Relaxed surfaces of N5Ti4In2 (R-3m)

Miller indices refer to the conventional cell with roughly a = 3.0 Å, c = 50.0 Å. A slab's termination, or an adsorbate's site, needn't be the most stable one. Unless it was free, the lattice is the bulk crystal's, which may come from another functional.

A (0001) slab (2 In, 5 N and 4 Ti atoms), relaxed in r2SCAN:
11
Lattice="3.0336 0 0 -1.5168 2.6272 0 0 0 28.4843" pbc="T T F"
In 0 0 7.361
N 0 0 9.573
Ti 1.517 0.876 10.526
N 0 1.751 11.825
Ti 0 0 13.064
N 1.517 0.876 14.242
Ti 0 1.751 15.42
N 0 0 16.659
Ti 1.517 0.876 17.959
N 0 1.751 18.911
In 0 1.751 21.124
